Relaxed point defects in SrCu2Sb2 (C2/m)

Each is one defect in a periodic cell, named by the atoms that it adds and removes. Nearby atoms may have rearranged, and its site needn't be the most stable one. Unless it was free, the lattice is the bulk crystal's, which may come from another functional.

One Sr vacancy (Cu24Sb24Sr11), relaxed in r2SCAN:
59
Lattice="8.5998 0 8.3355 0.7217 -6.606 12.6711 -0.7217 -6.606 -12.6711" pbc="T T T"
Cu 1.083 -6.606 -9.967
Sb 1.418 -6.606 -7.221
Cu -0.045 -8.806 -7.017
Cu -0.045 -4.406 -7.017
Sb 3.967 -6.606 -5.506
Sr 1.784 -8.821 -4.24
Sr 1.784 -4.391 -4.24
Cu 4.231 -6.606 -2.817
Cu 3.607 -8.839 -1.53
Cu 3.607 -4.373 -1.53
Sb 2.167 -6.606 -1.259
Sb 2.151 -11.075 -1.249
Sb 2.151 -2.137 -1.249
Sr 6.083 -6.606 -0.108
Sr 0 -8.869 0
Sr 0 -4.343 0
Sb 3.903 -8.809 1.175
Sb 3.903 -4.402 1.175
Cu 2.481 -11.01 1.426
Cu 2.47 -6.606 1.421
Cu 2.481 -2.202 1.426
Cu 1.813 -8.812 2.744
Cu 7.92 -6.606 2.663
Cu 1.813 -4.4 2.744
Sb 6.483 -8.811 2.897
Sb 6.483 -4.401 2.897
Sb 0.379 -11.028 2.959
Sb 0.38 -6.606 2.971
Sb 0.379 -2.184 2.959
Sr 4.3 -11.009 4.168
Sr 4.3 -6.606 4.168
Sr 4.3 -2.203 4.168
Sb 8.221 -11.028 5.376
Sb 2.117 -8.811 5.439
Sb 8.219 -6.606 5.365
Sb 2.117 -4.401 5.439
Sb 8.221 -2.184 5.376
Cu 6.787 -8.812 5.591
Cu 6.787 -4.4 5.591
Cu 0.68 -6.606 5.673
Cu 6.118 -11.01 6.909
Cu 6.13 -6.606 6.915
Cu 6.118 -2.202 6.909
Sb 4.697 -8.809 7.16
Sb 4.697 -4.402 7.16
Sr 2.517 -6.606 8.444
Sb 6.449 -11.075 9.584
Sb 6.433 -6.606 9.595
Sb 6.449 -2.137 9.584
Cu 4.992 -8.839 9.866
Cu 4.992 -4.373 9.866
Cu 4.368 -6.606 11.152
Sr 6.816 -8.821 12.575
Sr 6.816 -4.391 12.575
Sb 4.633 -6.606 13.841
Cu 8.645 -8.806 15.353
Cu 8.645 -4.406 15.353
Sb 7.182 -6.606 15.556
Cu 7.517 -6.606 18.302

One Cu vacancy (Cu23Sb24Sr12), relaxed in r2SCAN:
59
Lattice="8.5998 0 8.3355 0.7217 -6.606 12.6711 -0.7217 -6.606 -12.6711" pbc="T T T"
Sr -0.62 -6.606 -12.518
Sb 1.442 -6.606 -7.218
Cu -0.031 -8.789 -7.052
Cu -0.031 -4.423 -7.052
Sb 3.958 -6.606 -5.506
Sr 1.772 -8.805 -4.255
Sr 1.772 -4.407 -4.255
Cu 4.269 -6.606 -2.835
Cu 3.612 -8.813 -1.503
Cu 3.612 -4.399 -1.503
Sb 2.176 -11.018 -1.288
Sb 2.187 -6.606 -1.261
Sb 2.176 -2.194 -1.288
Sr 6.103 -6.606 -0.09
Sr 0.003 -8.808 0.001
Sr 0.003 -4.404 0.001
Sb 3.917 -8.781 1.19
Sb 3.917 -4.431 1.19
Cu 2.48 -10.956 1.391
Cu 2.463 -6.606 1.43
Cu 2.48 -2.256 1.391
Cu 1.8 -8.811 2.744
Cu 7.962 -6.606 2.67
Cu 1.8 -4.401 2.744
Sb 0.4 -11.046 2.939
Sb 6.496 -8.805 2.885
Sb 6.496 -4.407 2.885
Sb 0.4 -2.166 2.939
Sb 0.386 -6.606 2.987
Sr 4.288 -11.012 4.148
Sr 4.288 -2.2 4.148
Sr 4.3 -6.606 4.166
Sb 8.202 -11.014 5.356
Sb 2.117 -8.811 5.437
Sb 8.207 -6.606 5.372
Sb 2.117 -4.401 5.437
Sb 8.202 -2.197 5.356
Cu 6.772 -8.809 5.584
Cu 6.772 -4.403 5.584
Cu 0.691 -6.606 5.683
Cu 6.122 -11.01 6.924
Cu 6.119 -6.606 6.919
Cu 6.122 -2.202 6.924
Sb 4.681 -8.808 7.14
Sb 4.681 -4.404 7.14
Sr 2.52 -6.606 8.437
Sb 6.432 -10.997 9.628
Sb 6.419 -6.606 9.609
Sb 6.432 -2.215 9.628
Cu 4.977 -8.804 9.832
Cu 4.977 -4.408 9.832
Cu 4.388 -6.606 11.234
Sr 6.788 -8.791 12.585
Sr 6.788 -4.421 12.585
Sb 4.544 -6.606 13.916
Cu 8.633 -8.805 15.33
Cu 8.633 -4.407 15.33
Sb 7.177 -6.606 15.545
Cu 7.495 -6.606 18.276

One Sb vacancy (Cu24Sb23Sr12), relaxed in r2SCAN:
59
Lattice="8.5998 0 8.3355 0.7217 -6.606 12.6711 -0.7217 -6.606 -12.6711" pbc="T T T"
Cu 1.133 -6.607 -10.044
Sb 1.414 -6.607 -7.291
Cu 0.003 -8.814 -7.005
Cu 0.003 -4.4 -7.005
Sb 3.987 -6.607 -5.594
Sr 7.79 -6.607 -4.383
Sr 1.818 -8.814 -4.261
Sr 1.818 -4.4 -4.261
Cu 4.268 -6.607 -2.865
Cu 3.618 -8.821 -1.498
Cu 3.618 -4.393 -1.498
Sb 2.197 -6.607 -1.292
Sb 2.293 -11.111 -1.234
Sb 2.293 -2.103 -1.234
Sr 6.057 -6.607 -0.071
Sr 0.022 -8.806 -0.024
Sr 0.022 -4.408 -0.024
Sb 3.903 -8.862 1.185
Sb 3.903 -4.352 1.185
Cu 2.437 -11.027 1.394
Cu 2.498 -6.607 1.405
Cu 2.437 -2.187 1.394
Cu 1.811 -8.804 2.734
Cu 7.964 -6.607 2.655
Cu 1.811 -4.409 2.734
Sb 6.538 -8.817 2.901
Sb 0.384 -6.607 2.945
Sb 6.538 -4.396 2.901
Sb 0.385 -11.018 2.979
Sb 0.385 -2.195 2.979
Sr 4.335 -11.04 4.093
Sr 4.335 -2.174 4.093
Sr 4.345 -6.607 4.163
Sb 8.237 -6.607 5.346
Sb 8.249 -11.009 5.369
Sb 2.165 -8.814 5.426
Sb 2.165 -4.4 5.426
Sb 8.249 -2.205 5.369
Cu 6.812 -8.81 5.581
Cu 6.812 -4.404 5.581
Cu 0.769 -6.607 5.697
Cu 6.14 -11.013 6.883
Cu 6.14 -2.201 6.883
Cu 6.2 -6.607 6.97
Sb 4.721 -8.802 7.125
Sb 4.721 -4.412 7.125
Sr 2.569 -6.607 8.496
Sb 6.434 -11.019 9.606
Sb 6.434 -2.194 9.606
Sb 6.381 -6.607 9.68
Cu 5.013 -8.845 9.806
Cu 5.013 -4.369 9.806
Sr 6.773 -8.76 12.612
Sr 6.773 -4.454 12.612
Cu 3.683 -6.607 13.089
Cu 8.675 -8.776 15.347
Cu 8.675 -4.438 15.347
Sb 7.137 -6.607 15.362
Cu 7.494 -6.607 18.09
